Relaxed surfaces of ScAlCO (R-3m)

Miller indices refer to the conventional cell with roughly a = 3.2 Å, c = 30.1 Å. A slab's termination, or an adsorbate's site, needn't be the most stable one. Unless it was free, the lattice is the bulk crystal's, which may come from another functional.

A (01-12) slab (8 Al, 8 C, 8 O and 8 Sc atoms), relaxed in r2SCAN+rVV10:
32
Lattice="3.2647 0 0 0 10.1844 0 0 0 26.135" pbc="T T F"
Al 0 7.118 7.792
O 0 8.896 7.879
C 1.632 6.227 8.233
Sc 0 4.474 8.914
Sc 1.632 9.589 8.931
C 1.632 3.047 9.564
O 0 0.301 10.01
Al 0 2.102 10.303
Al 1.632 6.525 10.26
O 1.632 8.358 10.599
C 0 5.628 10.986
Sc 1.632 4.007 11.674
Sc 0 9.253 11.71
C 0 2.411 12.341
O 1.632 9.947 12.848
Al 0 5.999 12.973
Al 1.632 1.57 13.162
O 0 7.806 13.287
C 1.632 5.157 13.794
Sc 1.632 8.5 14.425
Sc 0 3.561 14.461
C 1.632 1.941 15.149
O 0 9.395 15.536
Al 1.632 5.466 15.832
Al 0 1.043 15.875
O 1.632 7.267 16.125
C 0 4.521 16.571
Sc 1.632 3.094 17.221
Sc 0 8.164 17.204
C 0 1.342 17.902
Al 1.632 0.45 18.343
O 1.632 8.856 18.256

A (01-15) slab (20 Al, 20 C, 20 O and 20 Sc atoms), relaxed in r2SCAN+rVV10:
80
Lattice="6.5293 0 0 1.6323 11.0623 0 0 0 27.6898" pbc="T T F"
Sc 6.53 1.218 7.803
Al 1.63 7.507 8.283
Al 4.901 7.503 8.291
C 3.265 6.501 8.454
C 6.532 6.495 8.46
Sc 1.658 4.762 8.746
Sc 4.872 4.762 8.746
O 1.542 0.543 8.78
O 4.989 0.543 8.78
O 1.633 9.178 8.776
O 4.898 9.153 8.835
C 6.53 3.032 8.899
C 3.265 3.284 9.078
Al 1.763 2.121 9.613
Al 4.767 2.121 9.613
Sc 3.269 9.876 9.865
Sc 6.526 9.876 9.867
Al 3.262 6.447 10.528
Al 6.532 6.45 10.533
C 1.624 5.392 11.025
C 4.906 5.398 11.026
Sc 6.53 3.674 11.344
O 3.259 8.105 11.287
O 6.536 8.114 11.286
O 1.635 10.35 11.26
O 4.896 10.362 11.267
Sc 3.264 3.736 11.364
C 1.632 2.007 11.584
C 4.898 2.006 11.584
Al 3.265 0.921 12.086
Al 6.53 0.909 12.071
Sc 1.632 8.684 12.539
Sc 4.898 8.66 12.526
Al 1.625 5.308 13.068
Al 4.905 5.304 13.068
C 6.53 4.237 13.591
C 3.264 4.269 13.612
Sc 1.632 2.52 13.845
Sc 4.897 2.52 13.845
O 4.907 6.947 13.839
O 1.622 6.952 13.839
O 3.275 9.151 13.85
O 6.519 9.156 13.85
C 3.264 0.804 14.099
C 6.53 0.772 14.078
Al 3.272 10.795 14.621
Al 6.522 10.799 14.622
Sc 3.265 7.419 15.151
Sc 6.528 7.443 15.164
Al 3.264 4.131 15.619
Al 6.529 4.12 15.604
C 1.633 3.034 16.106
C 4.896 3.035 16.106
Sc 6.53 1.305 16.326
Sc 3.264 1.367 16.345
O 6.531 5.741 16.423
O 3.262 5.753 16.43
O 1.638 7.998 16.403
O 4.89 7.989 16.404
C 3.273 10.711 16.664
C 6.52 10.705 16.664
Al 1.634 9.656 17.162
Al 4.894 9.653 17.157
Sc 1.628 6.227 17.825
Sc 4.9 6.227 17.823
Al 1.501 2.919 18.077
Al 5.027 2.919 18.077
C 6.529 1.757 18.612
C 3.264 2.009 18.79
Sc 1.607 0.278 18.944
Sc 4.922 0.278 18.943
O 1.723 4.498 18.91
O 4.805 4.498 18.91
O 3.264 6.925 18.913
O 6.528 6.95 18.855
C 1.632 9.602 19.236
C 4.894 9.608 19.23
Al 3.267 8.596 19.407
Al 6.525 8.6 19.399
Sc 3.264 3.823 19.886

A (0 1 -1 11) slab (24 Al, 24 C, 24 O and 24 Sc atoms), relaxed in r2SCAN+rVV10:
96
Lattice="6.5293 0 0 1.6323 14.4096 0 0 0 26.6824" pbc="T T F"
Sc 1.634 14.353 7.882
O 1.633 12.437 7.996
C 1.637 4.516 8.092
C 4.893 4.515 8.089
Al 6.53 3.413 8.229
O 4.898 11.784 8.184
Al 3.264 3.395 8.265
Sc 3.264 6.1 8.364
Sc 6.53 6.101 8.373
C 1.632 7.84 8.767
C 4.898 7.834 8.789
Al 3.27 8.841 8.931
Al 6.524 8.844 8.93
O 3.25 14.333 8.93
O 6.543 14.335 8.921
Sc 3.353 12.274 9.21
Sc 6.441 12.277 9.211
C 6.529 2.361 9.905
C 3.264 2.457 10.008
O 3.234 10.223 10.035
O 6.561 10.225 10.035
Al 1.677 1.231 10.14
Al 4.851 1.228 10.138
Sc 4.891 4.128 10.447
Sc 1.639 4.135 10.451
Al 1.632 6.995 10.647
Al 4.897 6.985 10.649
C 3.263 5.818 10.74
C 6.531 5.815 10.738
O 1.635 12.349 10.808
O 4.895 12.357 10.823
Sc 1.633 10.441 11.415
Sc 4.897 10.386 11.384
C 1.635 0.447 12.013
C 4.894 0.44 12.002
O 1.63 8.265 11.967
O 4.899 8.265 11.961
Al 1.634 13.638 12.066
Al 4.895 13.646 12.089
Sc 3.264 2.096 12.385
Sc 6.529 2.074 12.376
Al 3.269 4.98 12.607
Al 6.526 4.979 12.608
C 1.629 3.816 12.743
C 4.901 3.804 12.727
O 3.282 10.35 12.785
O 6.512 10.354 12.784
Sc 3.261 8.306 13.339
Sc 6.533 8.309 13.343
O 3.282 6.261 13.899
O 6.512 6.266 13.898
C 1.636 12.799 13.939
C 4.893 12.811 13.955
Al 3.268 11.636 14.075
Al 6.525 11.635 14.076
Sc 1.633 0.131 14.306
Sc 4.897 0.11 14.297
Al 1.63 2.977 14.616
Al 4.899 2.969 14.593
C 3.268 1.766 14.68
C 6.527 1.758 14.67
O 1.634 8.35 14.715
O 4.895 8.351 14.721
Sc 1.632 6.174 15.268
Sc 4.897 6.229 15.299
O 1.63 4.266 15.875
O 4.899 4.258 15.86
C 3.263 10.8 15.944
C 6.531 10.797 15.943
Al 1.633 9.62 16.035
Al 4.897 9.63 16.034
Sc 1.626 12.48 16.231
Sc 4.903 12.488 16.235
Al 3.31 0.978 16.544
Al 6.485 0.974 16.542
O 3.233 6.39 16.647
O 6.56 6.392 16.648
C 6.53 14.159 16.675
C 3.265 14.254 16.777
Sc 3.353 4.338 17.471
Sc 6.441 4.342 17.472
O 3.251 2.28 17.761
O 6.544 2.282 17.752
Al 3.27 7.772 17.753
Al 6.524 7.774 17.752
C 1.633 8.775 17.915
C 4.896 8.781 17.894
Sc 3.264 10.514 18.309
Sc 6.53 10.515 18.318
Al 6.53 13.221 18.417
O 4.896 4.831 18.498
Al 3.264 13.202 18.454
C 1.628 12.099 18.591
C 4.901 12.1 18.594
O 1.632 4.178 18.686
Sc 1.631 2.262 18.801

A (01-12) slab (12 Al, 12 C, 12 O and 12 Sc atoms), relaxed in r2SCAN+rVV10 with the first 20 atoms held:
48
Lattice="3.2647 0 0 0 10.1844 0 0 0 31.6918" pbc="T T F"
O 1.632 9.941 12.788
Al 0 6.008 13.007
Al 1.632 1.56 13.128
O 0 7.812 13.347
C 1.632 5.13 13.8
Sc 0 3.522 14.457
Sc 1.632 8.615 14.457
C 1.632 1.915 15.113
O 0 9.417 15.567
Al 1.632 5.485 15.785
Al 0 1.037 15.907
O 1.632 7.289 16.125
C 0 4.606 16.579
Sc 1.632 2.999 17.235
Sc 0 8.091 17.235
C 0 1.392 17.891
O 1.632 8.894 18.345
Al 0 4.962 18.564
Al 1.632 0.513 18.685
O 0 6.765 18.903
Al 0 7.115 7.798
O 0 8.895 7.888
C 1.632 6.212 8.229
Sc 0 4.467 8.909
Sc 1.632 9.614 8.929
C 1.632 3.041 9.56
O 0 0.295 10.028
Al 0 2.101 10.31
Al 1.632 6.514 10.252
O 1.632 8.344 10.571
C 0 5.645 11.004
Sc 1.632 4.015 11.683
Sc 0 9.176 11.691
C 0 2.432 12.334
C 1.632 4.09 19.357
Sc 0 2.507 20.009
Sc 1.632 7.53 20.001
C 1.632 0.877 20.688
O 0 8.362 21.121
Al 0 0.008 21.44
Al 1.632 4.421 21.382
O 1.632 6.226 21.664
C 0 3.48 22.132
Sc 1.632 2.055 22.783
Sc 0 7.092 22.763
C 0 0.31 23.463
O 1.632 7.811 23.804
Al 1.632 9.591 23.894
